Relaxed crystal structures

Rb3MoN3 (C2/m), relaxed in HSE06:
{"group": "C2/m", "cell": {"a": 7.596, "b": 11.99, "c": 7.12, "beta": 102.54}, "sites": [["Rb", "4g", 0, 0.2692, 0], ["Rb", "4h", 0, 0.1992, 0.5], ["Rb", "4i", 0.6299, 0, 0.3506], ["Mo", "4i", 0.1582, 0, 0.148], ["N", "4i", 0.0993, 0, 0.8666], ["N", "8j", 0.2712, 0.1225, 0.259]]}

Ba3MoN4 (P-421c), relaxed in r2SCAN:
{"group": "P-42_1c", "cell": {"a": 6.669, "c": 7.168}, "sites": [["Ba", "4d", 0, 0.5, 0.3501], ["Ba", "2a", 0, 0, 0], ["Mo", "2b", 0, 0, 0.5], ["N", "8e", 0.3091, 0.3716, 0.1495]]}

Rb3Mo2N5 (R-3c), relaxed in HSE06:
{"group": "R-3c", "cell": {"a": 12.389, "c": 27.569}, "sites": [["Rb", "36f", 0.0022, 0.5052, 0.0594], ["Rb", "12c", 0, 0, 0.0951], ["Rb", "6a", 0, 0, 0.25], ["Mo", "36f", 0.1517, 0.3162, 0.0196], ["N", "36f", 0.1914, 0.4595, 0.9943], ["N", "36f", 0.9768, 0.2194, 0.0209], ["N", "18e", 0.4509, 0, 0.25]]}

Rb3Mo2N5 (R-3c), no spin, relaxed in HSE06:
{"group": "R-3c", "cell": {"a": 12.825, "c": 29.115}, "sites": [["Rb", "36f", 0.061, 0.5678, 0.0654], ["Rb", "12c", 0, 0, 0.1906], ["Rb", "6b", 0, 0, 0], ["Mo", "36f", 0.0878, 0.3138, 0.0194], ["N", "36f", 0.1277, 0.448, 0.9922], ["N", "36f", 0.9358, 0.1977, -0.0044], ["N", "18e", 0.5871, 0, 0.25]]}

Rb3Mo2N5 (R-3c), relaxed in HSE06:
{"group": "R-3c", "cell": {"a": 12.762, "c": 27.845}, "sites": [["Rb", "36f", 0.1153, 0.6118, 0.0608], ["Rb", "18e", 0.8318, 0, 0.25], ["Mo", "36f", 0.082, 0.316, 0.0168], ["N", "36f", 0.1249, 0.4506, 0.9871], ["N", "36f", 0.9278, 0.2009, 0.9939], ["N", "18e", 0.599, 0, 0.25]]}

Cs3Mo2N5 (R-3c), relaxed in HSE06:
{"group": "R-3c", "cell": {"a": 13.12, "c": 28.311}, "sites": [["Cs", "36f", 0.1235, 0.616, 0.0605], ["Cs", "18e", 0.8263, 0, 0.25], ["Mo", "36f", 0.0814, 0.3094, 0.0173], ["N", "36f", 0.116, 0.4381, 0.9878], ["N", "36f", 0.9269, 0.1955, 0.9994], ["N", "18e", 0.5824, 0, 0.25]]}

Cs3WMoN5 (R3c), relaxed in HSE06:
{"group": "R3c", "cell": {"a": 13.153, "c": 28.368}, "sites": [["Cs", "18b", 0.1215, 0.615, 0.0605], ["Cs", "18b", 0.877, 0.385, 0.9407], ["Cs", "18b", 0.8269, -0.0007, 0.2493], ["Mo", "18b", 0.0816, 0.3089, 0.018], ["W", "18b", 0.9185, 0.6911, 0.9833], ["N", "18b", 0.1162, 0.4371, 0.9887], ["N", "18b", 0.8835, 0.5601, 0.0131], ["N", "18b", 0.9272, 0.1956, 1.0003], ["N", "18b", 0.0726, 0.8049, 0.0013], ["N", "18b", 0.5821, 0.0003, 0.2507]]}

Cs2MoSiN4 (F-43m), relaxed in HSE06:
{"group": "F-43m", "cell": {"a": 8.254}, "sites": [["Cs", "4a", 0, 0, 0], ["Cs", "4c", 0.25, 0.25, 0.25], ["Mo", "4b", 0.5, 0.5, 0.5], ["Si", "4d", 0.75, 0.75, 0.75], ["N", "16e", 0.6286, 0.6286, 0.6286]]}

K2TiMoN4 (Pca21), relaxed in HSE06:
{"group": "Pca2_1", "cell": {"a": 11.661, "b": 5.806, "c": 16.237}, "sites": [["K", "4a", -0.0012, 0.495, 0.064], ["K", "4a", 1.0022, 0.0087, 0.9381], ["K", "4a", 0.2605, 0.5612, 0.1885], ["K", "4a", 0.7388, 0.9353, 0.8135], ["Ti", "4a", 0.0103, -0.0151, 0.1886], ["Ti", "4a", 0.7355, 0.4584, 0.9387], ["Mo", "4a", 0.9902, 0.5155, 0.8134], ["Mo", "4a", 0.2651, 0.0408, 0.063], ["N", "4a", 0.2726, 0.3422, 0.0278], ["N", "4a", 0.7263, 0.1484, 0.9765], ["N", "4a", 0.4065, 0.9514, 0.1013], ["N", "4a", 0.5902, 0.5497, 0.8981], ["N", "4a", 0.9847, 0.6802, 0.2263], ["N", "4a", 0.0144, 0.8121, 0.7783], ["N", "4a", 0.1618, 0.016, 0.1485], ["N", "4a", 0.8423, 0.4835, 0.8507]]}

RbKTiMoN4 (Pca21), relaxed in r2SCAN:
{"group": "Pca2_1", "cell": {"a": 11.703, "b": 5.84, "c": 16.489}, "sites": [["K", "4a", 0.0018, 0.5097, 0.064], ["K", "4a", 0.9986, 0.9922, 0.944], ["Rb", "4a", 0.2566, 0.5326, 0.1881], ["Rb", "4a", 0.7433, 0.9642, 0.8204], ["Ti", "4a", 0.0088, 0.0126, 0.1927], ["Ti", "4a", 0.7368, 0.4827, 0.9408], ["Mo", "4a", 0.9911, 0.4879, 0.8157], ["Mo", "4a", 0.2631, 0.0157, 0.0674], ["N", "4a", 0.2897, 0.2908, 0.015], ["N", "4a", 0.7085, 0.2003, 0.995], ["N", "4a", 0.4006, 0.9144, 0.11], ["N", "4a", 0.5957, 0.5847, 0.8961], ["N", "4a", 0.9885, 0.7026, 0.2268], ["N", "4a", 0.0105, 0.7897, 0.7839], ["N", "4a", 0.1585, 0.0562, 0.1502], ["N", "4a", 0.8454, 0.4451, 0.856]]}

CsKTiMoN4 (Pca21), relaxed in r2SCAN:
{"group": "Pca2_1", "cell": {"a": 11.873, "b": 5.955, "c": 16.757}, "sites": [["K", "4a", 0.9974, 0.5089, 0.064], ["K", "4a", 0.0027, 0.9892, 0.9454], ["Cs", "4a", 0.255, 0.5232, 0.1885], ["Cs", "4a", 0.7457, 0.9746, 0.8211], ["Ti", "4a", 0.0086, 0.0159, 0.1927], ["Ti", "4a", 0.7377, 0.4907, 0.9425], ["Mo", "4a", 0.9903, 0.4847, 0.8177], ["Mo", "4a", 0.2612, 0.0091, 0.0666], ["N", "4a", 0.2865, 0.2733, 0.0112], ["N", "4a", 0.7132, 0.2168, 0.9987], ["N", "4a", 0.3963, 0.9258, 0.1138], ["N", "4a", 0.5977, 0.5738, 0.8955], ["N", "4a", 0.9951, 0.7181, 0.234], ["N", "4a", 0.005, 0.7748, 0.7791], ["N", "4a", 0.152, 0.0532, 0.1435], ["N", "4a", 0.8498, 0.451, 0.8628]]}

CsRbHfMoN4 (P213), relaxed in r2SCAN:
{"group": "P2_13", "cell": {"a": 8.729}, "sites": [["Cs", "4a", 0.5206, 0.5206, 0.5206], ["Rb", "4a", 0.7832, 0.7832, 0.7832], ["Mo", "4a", 0.2724, 0.2724, 0.2724], ["Hf", "4a", 0.016, 0.016, 0.016], ["N", "4a", 0.1495, 0.1495, 0.1495], ["N", "12b", 0.6434, 0.6586, 0.0697]]}

CsKHfMoN4 (P213), relaxed in r2SCAN:
{"group": "P2_13", "cell": {"a": 8.638}, "sites": [["Cs", "4a", 0.5242, 0.5242, 0.5242], ["K", "4a", 0.7931, 0.7931, 0.7931], ["Mo", "4a", 0.2784, 0.2784, 0.2784], ["Hf", "4a", 0.0194, 0.0194, 0.0194], ["N", "4a", 0.1545, 0.1545, 0.1545], ["N", "12b", 0.6436, 0.6655, 0.0565]]}

Cs2RbKHf2Mo2N8 (P21), relaxed in HSE06:
{"group": "P2_1", "cell": {"a": 8.687, "b": 8.683, "c": 8.682, "beta": 89.98}, "sites": [["Cs", "2a", 0.5252, 0.5224, 0.2737], ["Cs", "2a", 0.0189, 0.978, 0.2291], ["K", "2a", 0.7926, 0.7931, 0.5486], ["Rb", "2a", 0.2849, 0.7159, 0.9719], ["Mo", "2a", 0.2735, 0.2732, 0.0294], ["Mo", "2a", 0.7754, 0.2242, 0.4808], ["Hf", "2a", 0.0231, 0.0175, 0.7655], ["Hf", "2a", 0.5124, 0.4827, 0.7305], ["N", "2a", 0.1524, 0.1463, 0.9095], ["N", "2a", 0.6521, 0.3429, 0.6067], ["N", "2a", 0.6372, 0.6635, 0.8124], ["N", "2a", 0.1512, 0.8409, 0.6802], ["N", "2a", 0.0583, 0.6493, 0.4105], ["N", "2a", 0.5742, 0.8618, 0.0884], ["N", "2a", 0.6644, 0.0602, 0.4035], ["N", "2a", 0.1568, 0.4278, 0.1151]]}

Cs2RbKHf2Mo2N8 (Pca21), relaxed in HSE06:
{"group": "Pca2_1", "cell": {"a": 12.207, "b": 6.095, "c": 17.176}, "sites": [["Rb", "4a", 0.9963, 0.5149, 0.064], ["K", "4a", 0.0034, 1.0009, 0.9439], ["Cs", "4a", 0.2534, 0.5276, 0.1896], ["Cs", "4a", 0.7465, 0.9665, 0.8211], ["Hf", "4a", 0.0077, 0.0131, 0.193], ["Hf", "4a", 0.7377, 0.4825, 0.9419], ["Mo", "4a", 0.992, 0.4873, 0.8171], ["Mo", "4a", 0.2608, 0.0147, 0.067], ["N", "4a", 0.2837, 0.2779, 0.0173], ["N", "4a", 0.711, 0.193, -0.0028], ["N", "4a", 0.3927, 0.9263, 0.1095], ["N", "4a", 0.5951, 0.5783, 0.892], ["N", "4a", 0.992, 0.7012, 0.2338], ["N", "4a", 0.0075, 0.7738, 0.7838], ["N", "4a", 0.1584, 0.0504, 0.1446], ["N", "4a", 0.8552, 0.4486, 0.8594]]}
